Relaxed structures: Ge/Si0.1875Ge0.8125 on Si0.3125Ge0.6875(001)

Each layer is strained to the substrate's lattice, and an alloy is one quasirandom cell.

Bulk Si0.1875Ge0.8125, strained in its (001) plane (26 Ge and 6 Si atoms), relaxed in r2SCAN+rVV10:
32
Lattice="7.8941 0 0 0 7.8941 0 0 0 11.2431" pbc="T T T"
Ge 3.948 3.947 0.714
Ge 7.893 3.947 0.714
Ge 3.978 7.893 0.732
Ge 7.863 7.893 0.732
Ge 1.969 0.026 2.137
Ge 1.969 3.92 2.137
Ge 5.925 3.974 2.137
Si 5.925 7.869 2.137
Ge 5.93 1.947 3.504
Si 1.964 1.977 3.532
Ge 1.964 5.917 3.532
Si 5.929 5.946 3.506
Ge 0.019 1.974 4.942
Ge 3.928 1.975 4.895
Ge 3.98 5.921 4.895
Ge 7.859 5.921 4.942
Si -0.001 0.001 6.311
Ge 3.947 0.001 6.311
Ge 3.978 3.947 6.327
Si 7.866 3.947 6.327
Ge 5.948 0.005 7.7
Si 5.947 3.943 7.7
Ge 1.947 3.951 7.702
Ge 1.946 7.89 7.701
Ge 1.965 1.969 9.13
Ge 5.929 2.001 9.099
Ge 1.966 5.925 9.13
Ge 5.929 5.894 9.099
Ge 3.96 1.972 10.534
Ge 7.881 1.972 10.547
Ge 3.952 5.921 10.534
Ge 7.89 5.921 10.546

A superlattice of the two layers (87 Ge and 9 Si atoms), relaxed in r2SCAN:
96
Lattice="7.8941 0 0 0 7.8941 0 0 0 33.9728" pbc="T T T"
Ge 0 0.001 0.723
Ge 3.947 0.001 0.72
Ge 3.953 3.948 0.709
Ge 7.888 3.948 0.712
Ge 5.919 0.006 2.145
Ge 5.919 3.942 2.143
Ge 1.975 3.953 2.133
Ge 1.975 7.889 2.144
Ge 1.974 1.976 3.561
Ge 5.92 1.974 3.573
Ge 1.974 5.919 3.57
Ge 5.92 5.921 3.564
Ge 0.002 1.975 4.993
Ge 3.945 1.975 4.993
Ge 3.948 5.92 4.993
Ge 7.893 5.92 4.993
Ge 0.001 0 6.418
Ge 3.946 0 6.419
Ge 0 3.947 6.419
Ge 3.947 3.947 6.42
Ge 1.973 0 7.845
Ge 5.921 0 7.844
Ge 1.973 3.947 7.845
Ge 5.921 3.947 7.844
Ge 1.973 1.974 9.27
Ge 5.921 1.974 9.27
Ge 1.973 5.92 9.27
Ge 5.921 5.92 9.271
Ge 0.001 1.974 10.697
Ge 3.947 1.974 10.696
Ge 0.001 5.92 10.697
Ge 3.946 5.92 10.696
Ge 0 0 12.122
Ge 3.947 0 12.12
Ge 0.001 3.947 12.126
Ge 3.946 3.947 12.124
Ge 1.975 0.001 13.547
Ge 5.919 3.948 13.549
Ge 5.919 7.892 13.547
Ge 1.975 3.945 13.558
Ge 1.975 1.966 14.986
Ge 5.919 1.972 14.969
Ge 1.975 5.927 14.977
Ge 5.919 5.921 14.978
Ge 3.956 1.966 16.407
Ge 7.884 1.966 16.399
Ge 0.002 5.926 16.398
Ge 3.945 5.926 16.407
Ge -0.001 3.946 17.808
Ge 3.947 3.946 17.821
Ge 7.868 7.893 17.837
Ge 3.972 7.893 17.85
Ge 1.966 3.919 19.24
Ge 5.928 3.974 19.238
Si 5.928 7.868 19.24
Ge 1.966 0.027 19.251
Ge 5.931 1.947 20.608
Si 1.962 1.979 20.64
Ge 1.961 5.915 20.639
Si 5.931 5.946 20.609
Ge 0.018 1.975 22.05
Ge 3.928 1.976 21.998
Ge 3.981 5.92 21.998
Ge 7.858 5.92 22.05
Ge 3.947 0.001 23.414
Si 7.893 0.001 23.416
Ge 3.978 3.947 23.432
Si 7.864 3.947 23.434
Ge 5.949 0.005 24.804
Si 5.948 3.943 24.804
Ge 1.946 3.951 24.807
Ge 1.945 7.89 24.805
Ge 1.965 1.969 26.235
Ge 5.93 2.002 26.202
Ge 1.965 5.925 26.235
Ge 5.931 5.893 26.202
Ge 3.962 1.973 27.636
Ge 3.954 5.92 27.636
Ge 7.88 1.973 27.653
Ge 7.889 5.92 27.653
Ge -0.001 3.947 29.068
Ge 3.948 3.947 29.059
Ge 3.981 7.893 29.073
Ge 7.861 7.893 29.082
Ge 1.974 0.026 30.475
Ge 1.975 3.919 30.486
Ge 5.92 3.974 30.487
Si 5.92 7.869 30.484
Ge 5.92 1.946 31.853
Si 1.975 1.97 31.873
Ge 1.974 5.923 31.874
Si 5.919 5.948 31.854
Ge 0.023 1.969 33.261
Ge 3.925 1.969 33.26
Ge 3.978 5.927 33.26
Ge 7.863 5.927 33.262
